Relaxed surfaces of Lu2Zr2O7 (Fd-3m)

Miller indices refer to the conventional cell with roughly a = 10.3 Å. A slab's termination, or an adsorbate's site, needn't be the most stable one. Unless it was free, the lattice is the bulk crystal's, which may come from another functional.

A (331) slab (20 Lu, 70 O and 20 Zr atoms), relaxed in r2SCAN with the first 43 atoms held:
110
Lattice="7.352 0 0 3.676 16.0232 0 0 0 27.0898" pbc="T T F"
Zr 3.676 0.843 11.496
Zr 7.352 0.843 11.496
Lu 5.514 8.855 11.496
Zr 9.19 8.855 11.496
O 9.19 15.927 11.718
O 3.44 7.644 12.024
O 7.588 7.644 12.024
O 5.514 13.397 12.314
O 9.19 13.072 12.391
O 3.912 5.114 12.621
O 7.116 5.114 12.621
Lu 1.838 3.795 12.689
Zr 5.514 3.795 12.689
Lu 3.676 11.807 12.689
Lu 7.352 11.807 12.689
O 3.912 2.476 12.757
O 7.116 2.476 12.757
O 5.514 10.542 12.987
O 9.19 10.216 13.064
O 3.912 15.969 13.353
O 7.116 15.969 13.353
O 5.514 7.686 13.66
Zr 3.676 6.747 13.881
Zr 7.352 6.747 13.881
Zr 5.514 14.758 13.881
Lu 9.19 14.758 13.881
O 1.838 5.807 14.103
O 3.912 13.547 14.41
O 7.116 13.547 14.41
O 5.514 3.277 14.699
O 1.838 2.952 14.776
O 3.44 11.017 15.006
O 7.588 11.017 15.006
Lu 3.676 1.687 15.074
Lu 7.352 1.687 15.074
O 3.44 8.379 15.142
O 7.588 8.379 15.142
Lu 5.514 9.698 15.074
Zr 9.19 9.698 15.074
O 1.838 0.096 15.449
O 5.514 0.422 15.372
O 3.912 5.849 15.738
O 7.116 5.849 15.738
O 1.838 1.206 7.899
O 3.525 6.709 7.926
O 7.503 6.709 7.926
O 3.709 9.292 7.927
O 7.319 9.292 7.927
Zr 1.838 7.771 7.969
Lu 5.514 7.826 7.967
O 5.514 14.463 8.272
O 9.19 11.617 8.448
O 9.19 15.086 8.4
Lu 3.865 15.884 8.391
Lu 7.163 15.884 8.391
O 3.733 4.058 8.687
O 7.295 4.058 8.687
O 5.514 11.694 8.766
Zr 3.628 10.988 9.014
Zr 7.4 10.988 9.014
Zr 5.514 3.18 9.089
Lu 1.838 2.943 9.155
O 4.16 1.605 9.601
O 6.868 1.605 9.601
O 1.838 7.479 9.876
O 5.514 7.269 9.957
Lu 3.652 5.803 10.146
Lu 7.376 5.803 10.146
Zr 5.514 13.566 10.147
O 3.637 12.602 10.416
O 7.391 12.602 10.416
Lu 9.19 14.019 10.416
O 4.078 15.168 10.386
O 6.95 15.168 10.386
O 5.514 4.43 10.607
O 1.838 4.716 10.657
O 3.59 9.966 10.771
O 7.438 9.966 10.771
O 1.838 1.838 11.147
O 9.19 13.607 16.069
Lu 1.838 4.71 16.348
Zr 3.674 12.6 16.412
Zr 7.354 12.6 16.412
Zr 5.514 4.74 16.489
O 5.514 11.634 16.599
O 3.815 3.45 16.832
O 7.213 3.45 16.832
O 5.514 8.814 16.975
O 9.19 9.106 17.053
Lu 9.19 15.442 17.191
O 3.765 0.883 17.281
O 7.263 0.883 17.281
Lu 3.681 7.538 17.364
Lu 7.347 7.538 17.364
O 4.019 14.353 17.477
O 7.009 14.353 17.477
Zr 5.514 15.72 17.476
O 1.838 6.447 17.559
O 5.514 6.165 17.876
O 3.218 11.558 18.055
O 7.81 11.558 18.055
Lu 5.514 10.247 18.44
Zr 3.536 2.435 18.528
Zr 7.492 2.435 18.528
O 1.838 3.609 18.571
Zr 9.19 10.113 18.691
O 1.838 1.095 19.023
O 3.67 9.124 19.042
O 7.358 9.124 19.042
O 5.514 2.536 19.161

A (110) slab (12 Lu, 42 O and 12 Zr atoms), relaxed in r2SCAN with the first 34 atoms held:
66
Lattice="7.352 0 0 0 10.3972 0 0 0 26.7406" pbc="T T F"
O 3.912 1.3 11.296
O 7.116 1.3 11.296
O 0.236 9.098 11.296
O 3.44 9.098 11.296
Lu 1.838 2.599 11.532
Zr 5.514 2.599 11.532
Zr 1.838 7.798 11.532
Lu 5.514 7.798 11.532
O 3.912 3.899 11.769
O 7.116 3.899 11.769
O 0.236 6.498 11.769
O 3.44 6.498 11.769
Lu 0 0 13.37
Lu 3.676 0 13.37
O 1.838 1.3 13.37
O 5.514 1.634 13.37
O 1.838 4.233 13.37
Zr 0 5.199 13.37
Zr 3.676 5.199 13.37
O 5.514 6.164 13.37
O 1.838 8.763 13.37
O 5.514 9.098 13.37
O 3.912 3.899 14.972
O 7.116 3.899 14.972
O 0.236 6.498 14.972
O 3.44 6.498 14.972
Lu 1.838 2.599 15.208
Zr 5.514 2.599 15.208
Zr 1.838 7.798 15.208
Lu 5.514 7.798 15.208
O 3.912 1.3 15.445
O 7.116 1.3 15.445
O 0.236 9.098 15.445
O 3.44 9.098 15.445
O 0.017 6.394 7.784
O 3.659 6.394 7.784
Zr 1.838 7.434 7.918
Lu 5.514 7.606 8.105
O 0.422 9.019 8.19
O 3.253 9.019 8.19
O 5.514 9.529 9.544
O 1.838 0.882 9.629
O 5.514 3.72 9.665
O 1.838 6.836 9.735
Zr 0.084 10.288 9.709
Zr 3.592 10.288 9.709
Lu 3.72 5.1 9.802
Lu 7.308 5.1 9.802
O 1.838 4.032 9.887
O 5.514 6.556 9.861
O 1.838 4.032 16.854
Lu 3.72 5.1 16.939
Lu 7.308 5.1 16.939
O 5.514 6.556 16.879
O 1.838 6.836 17.005
Zr 0.084 10.288 17.032
Zr 3.592 10.288 17.032
O 1.838 0.882 17.112
O 5.514 3.72 17.075
O 5.514 9.529 17.197
Lu 5.514 7.606 18.636
O 0.422 9.019 18.55
O 3.253 9.019 18.55
Zr 1.838 7.434 18.822
O 0.017 6.394 18.957
O 3.659 6.394 18.957

A (331) slab (20 Lu, 70 O and 20 Zr atoms), relaxed in r2SCAN with the first 43 atoms held:
110
Lattice="7.352 0 0 3.676 16.0232 0 0 0 27.6094" pbc="T T F"
O 3.44 7.644 11.794
O 7.588 7.644 11.794
O 5.514 13.397 12.084
O 9.19 13.072 12.161
O 3.912 5.114 12.391
O 7.116 5.114 12.391
O 3.912 2.476 12.527
O 7.116 2.476 12.527
Lu 1.838 3.795 12.459
Zr 5.514 3.795 12.459
Lu 3.676 11.807 12.459
Lu 7.352 11.807 12.459
O 9.19 10.216 12.834
O 5.514 10.542 12.757
O 3.912 15.969 13.123
O 7.116 15.969 13.123
O 5.514 7.686 13.43
Zr 3.676 6.747 13.651
Zr 7.352 6.747 13.651
Zr 5.514 14.758 13.651
Lu 9.19 14.758 13.651
O 1.838 5.807 13.873
O 3.912 13.547 14.18
O 7.116 13.547 14.18
O 1.838 2.952 14.546
O 5.514 3.277 14.469
Lu 3.676 1.687 14.844
Lu 7.352 1.687 14.844
Lu 5.514 9.698 14.844
Zr 9.19 9.698 14.844
O 3.44 11.017 14.776
O 7.588 11.017 14.776
O 3.44 8.379 14.912
O 7.588 8.379 14.912
O 5.514 0.422 15.142
O 1.838 0.096 15.219
O 3.912 5.849 15.508
O 7.116 5.849 15.508
O 9.19 13.59 15.815
Lu 1.838 4.638 16.037
Zr 5.514 4.638 16.037
Zr 3.676 12.65 16.037
Zr 7.352 12.65 16.037
O 3.541 6.856 7.665
O 7.487 6.856 7.665
Zr 1.838 7.898 7.742
O 3.694 9.451 7.713
O 7.334 9.451 7.713
Lu 5.514 7.979 7.767
O 3.665 4.156 8.441
O 7.363 4.156 8.441
O 9.19 11.842 8.366
O 5.514 11.987 8.552
Zr 5.514 3.228 8.868
Zr 3.643 11.109 8.865
Zr 7.385 11.109 8.865
Lu 1.838 3.085 9.127
O 4.153 1.855 9.533
O 6.875 1.855 9.533
O 1.838 7.498 9.634
O 5.514 7.328 9.73
Lu 3.672 5.856 9.836
Lu 7.356 5.856 9.836
Zr 5.514 13.708 10.108
O 4.074 15.139 10.057
O 6.954 15.139 10.057
O 5.514 4.555 10.342
O 3.64 12.598 10.328
O 7.388 12.598 10.328
Lu 9.19 13.98 10.297
O 1.838 4.744 10.433
O 3.564 9.976 10.548
O 7.464 9.976 10.548
O 1.838 1.849 10.956
Zr 3.672 0.815 11.192
Zr 7.356 0.815 11.192
Zr 9.19 8.853 11.272
O 9.19 15.84 11.439
Lu 5.514 8.693 11.483
O 5.514 11.589 16.278
O 3.661 3.387 16.434
O 7.367 3.387 16.434
O 5.514 8.633 16.756
O 9.19 9.285 16.836
Lu 3.47 7.871 17.138
Lu 7.558 7.871 17.138
O 4.03 14.281 17.215
O 6.998 14.281 17.215
Lu 9.19 15.468 17.217
O 3.649 0.908 17.346
O 7.379 0.908 17.346
O 1.838 6.445 17.331
Zr 5.514 15.696 17.555
O 3.246 11.726 17.795
O 7.782 11.726 17.795
O 5.514 4.217 18.011
Zr 3.847 2.66 18.309
Zr 7.181 2.66 18.309
Lu 5.514 10.425 18.334
O 1.838 2.867 18.786
O 3.612 9.257 18.806
O 7.416 9.257 18.806
Zr 9.19 10.445 18.794
O 9.19 14.503 19.053
O 5.514 1.934 19.174
Lu 3.653 13.297 19.28
Lu 7.375 13.297 19.28
O 5.514 14.947 19.342
O 5.514 12.133 19.558
O 9.19 11.941 20.075

A (111) slab (16 Lu, 56 O and 16 Zr atoms), relaxed in r2SCAN with the first 38 atoms held:
88
Lattice="7.352 0 0 0 12.734 0 0 0 27.2457" pbc="T T F"
Lu 1.838 1.061 11.565
Zr 5.514 1.061 11.565
Zr 0 4.245 11.565
Zr 3.676 4.245 11.565
Zr 1.838 7.428 11.565
Lu 5.514 7.428 11.565
Zr 0 10.612 11.565
Zr 3.676 10.612 11.565
O 1.838 3.456 12.122
O 0.236 6.231 12.122
O 3.44 6.231 12.122
O 5.514 9.823 12.122
O 3.912 12.598 12.122
O 7.116 12.598 12.122
O 5.514 1.334 13.623
O 3.912 4.108 13.623
O 7.116 4.108 13.623
O 1.838 7.701 13.623
O 0.236 10.475 13.623
O 3.44 10.475 13.623
O 1.838 1.061 13.816
O 5.514 7.428 13.816
Lu 0 0 14.566
Lu 3.676 0 14.566
Lu 1.838 3.183 14.566
Zr 5.514 3.183 14.566
Lu 0 6.367 14.566
Lu 3.676 6.367 14.566
Zr 1.838 9.55 14.566
Lu 5.514 9.55 14.566
O 1.838 5.306 15.317
O 5.514 11.673 15.317
O 3.912 2.259 15.51
O 7.116 2.259 15.51
O 5.514 5.033 15.51
O 0.236 8.626 15.51
O 3.44 8.626 15.51
O 1.838 11.4 15.51
O 1.789 3.243 7.644
O 0.088 6.257 7.624
O 1.849 9.457 7.935
O 7.348 12.703 7.896
O 5.616 3.271 8.028
Zr 1.654 5.13 8.287
Lu 0.036 2.025 8.6
Lu 0.234 8.25 8.706
Lu 1.626 11.521 8.705
Lu 3.679 2.431 8.751
Lu 5.741 5.234 8.772
Zr 5.682 11.791 8.777
Lu 3.564 8.615 8.87
O 5.418 7.48 9.215
O 5.217 0.899 9.282
O 3.452 4.612 9.327
O 7.074 10.423 9.272
O 3.974 10.737 9.258
O 2.041 0.996 9.369
O 2.019 7.046 9.364
O 0.349 4.496 9.556
O 7.116 2.243 10.852
O 0.246 8.543 10.924
O 1.819 11.292 10.876
O 3.96 2.359 10.965
O 5.533 5.041 10.958
O 3.406 8.657 10.98
O 0.065 0.021 16.793
O 3.609 0.022 16.789
O 1.836 3.096 16.797
O 5.515 9.489 16.801
O 3.786 6.426 16.889
O 7.244 6.424 16.889
Lu 1.845 5.31 17.405
Lu 5.511 11.683 17.395
Zr 0.109 2.023 17.555
Zr 3.567 2.025 17.556
Zr 5.516 5.236 17.636
Zr 3.725 8.489 17.557
Zr 7.305 8.487 17.557
Zr 1.838 11.795 17.562
O 5.511 1.397 18.075
O 3.971 3.97 18.109
O 7.047 3.964 18.112
O 1.84 7.857 18.089
O 0.345 10.446 18.097
O 3.338 10.45 18.097
O 1.839 1.036 18.436
O 5.515 7.89 18.653
O 5.516 6.556 19.233

A (211) slab (20 Lu, 70 O and 20 Zr atoms), relaxed in r2SCAN with the first 40 atoms held:
110
Lattice="7.352 0 0 0 18.0086 0 0 0 25.8516" pbc="T T F"
O 3.912 0.943 10.94
O 7.116 0.943 10.94
O 3.912 14.45 10.94
O 7.116 14.45 10.94
O 1.838 2.444 11.592
O 1.838 6.946 11.592
Lu 1.838 0 11.865
Zr 5.514 0 11.865
O 5.514 6.753 11.865
Zr 1.838 9.004 11.865
Lu 5.514 9.004 11.865
O 5.514 11.255 11.865
O 1.838 11.062 12.138
O 1.838 15.565 12.138
O 3.912 3.559 12.789
O 7.116 3.559 12.789
O 3.912 17.065 12.789
O 7.116 17.065 12.789
Lu 0 6.003 12.926
Lu 3.676 6.003 12.926
Zr 0 15.007 12.926
Zr 3.676 15.007 12.926
O 0.236 8.447 13.062
O 3.44 8.447 13.062
O 0.236 12.949 13.062
O 3.44 12.949 13.062
O 5.514 0.943 13.714
O 5.514 14.45 13.714
O 1.838 0.75 13.987
Lu 1.838 3.001 13.987
Zr 5.514 3.001 13.987
O 1.838 5.252 13.987
Zr 1.838 12.006 13.987
Lu 5.514 12.006 13.987
O 5.514 5.06 14.26
O 5.514 9.562 14.26
O 0.236 11.062 14.912
O 3.44 11.062 14.912
O 0.236 15.565 14.912
O 3.44 15.565 14.912
O 4.137 10.486 7.571
O 6.891 10.486 7.571
Zr 5.514 11.731 7.555
O 5.514 0.327 7.718
Lu 5.514 2.391 7.888
O 1.838 8.965 8.025
O 3.815 15.533 8.528
O 7.213 15.533 8.528
O 0.055 2.023 8.652
O 3.621 2.023 8.652
Zr 0.038 8.814 8.744
Zr 3.638 8.814 8.744
O 0.216 6.8 8.754
O 3.46 6.8 8.754
Lu 3.817 17.842 8.984
Lu 7.211 17.842 8.984
O 5.514 12.661 9.272
O 1.838 3.894 9.446
Zr 5.514 14.949 9.456
O 5.514 8.332 9.566
O 5.514 3.64 9.699
Zr 1.838 5.861 9.798
O 1.838 17.267 9.775
Lu 5.514 5.975 9.909
O 1.838 12.811 9.943
Lu 1.838 15.002 9.855
O 5.514 16.895 10.127
Zr 0.189 3.059 10.508
Zr 3.487 3.059 10.508
O 0.266 9.644 10.549
O 3.41 9.644 10.549
O 0.073 5.169 10.798
O 3.603 5.169 10.798
Lu 0.091 12.156 11.002
Lu 3.585 12.156 11.002
O 3.776 6.887 15.065
O 7.251 6.887 15.065
Zr 3.764 8.96 15.14
Zr 7.264 8.96 15.14
Lu 0.111 17.778 15.083
Lu 3.565 17.778 15.083
O 3.684 2.995 15.303
O 7.344 2.995 15.303
O 1.838 13.193 15.621
O 1.838 8.507 15.802
Lu 1.838 6.214 15.871
Zr 5.514 5.935 16.038
O 5.514 12.702 16.029
Lu 5.514 14.911 15.992
O 5.514 17.094 16.139
O 1.838 17.153 16.295
Zr 1.838 15.189 16.449
O 5.514 8.043 16.551
Lu 0.231 12.332 16.93
Lu 3.445 12.332 16.93
O 3.787 1.001 16.99
O 7.241 1.001 16.99
O 3.918 5.142 17.066
O 7.11 5.142 17.066
Zr 0.003 3.035 17.288
Zr 3.673 3.035 17.288
O 0.058 14.491 17.296
O 3.618 14.491 17.296
O 4.07 10.154 17.388
O 6.958 10.154 17.388
Lu 5.514 0.352 17.804
O 1.838 3.156 18.019
Zr 5.514 9.246 18.074
O 1.838 11.948 18.111
O 5.514 2.652 18.213
